Relaxed crystal structures

Nd2AgSe (Cmcm), relaxed in r2SCAN+rVV10:
{"group": "Cmcm", "cell": {"a": 4.127, "b": 24.129, "c": 4.295}, "sites": [["Nd", "4c", 0, 0.0704, 0.25], ["Nd", "4c", 0, 0.314, 0.25], ["Ag", "4c", 0, 0.4598, 0.25], ["Se", "4c", 0, 0.1922, 0.25]]}

Nd2AgSe (R-3m), relaxed in r2SCAN+rVV10:
{"group": "R-3m", "cell": {"a": 4.185, "c": 21.814}, "sites": [["Ag", "3a", 0, 0, 0], ["Se", "3b", 0, 0, 0.5], ["Nd", "6c", 0, 0, 0.246]]}

Ag3BiSe4 (Cm), relaxed in r2SCAN+rVV10:
{"group": "Cm", "cell": {"a": 12.13, "b": 4.234, "c": 7.445, "beta": 99.31}, "sites": [["Bi", "2a", 0, 0, 0], ["Se", "2a", 0.658, 0, 1.151], ["Se", "2a", 0.3448, 0, -0.1274], ["Se", "2a", 0.0768, 0, 0.6624], ["Se", "2a", 0.8901, 0, 0.4492], ["Ag", "2a", 0.2326, -0.5, 0.68], ["Ag", "2a", 0.8055, -0.5, 0.2182], ["Ag", "2a", 0.5337, 0, 0.3974]]}
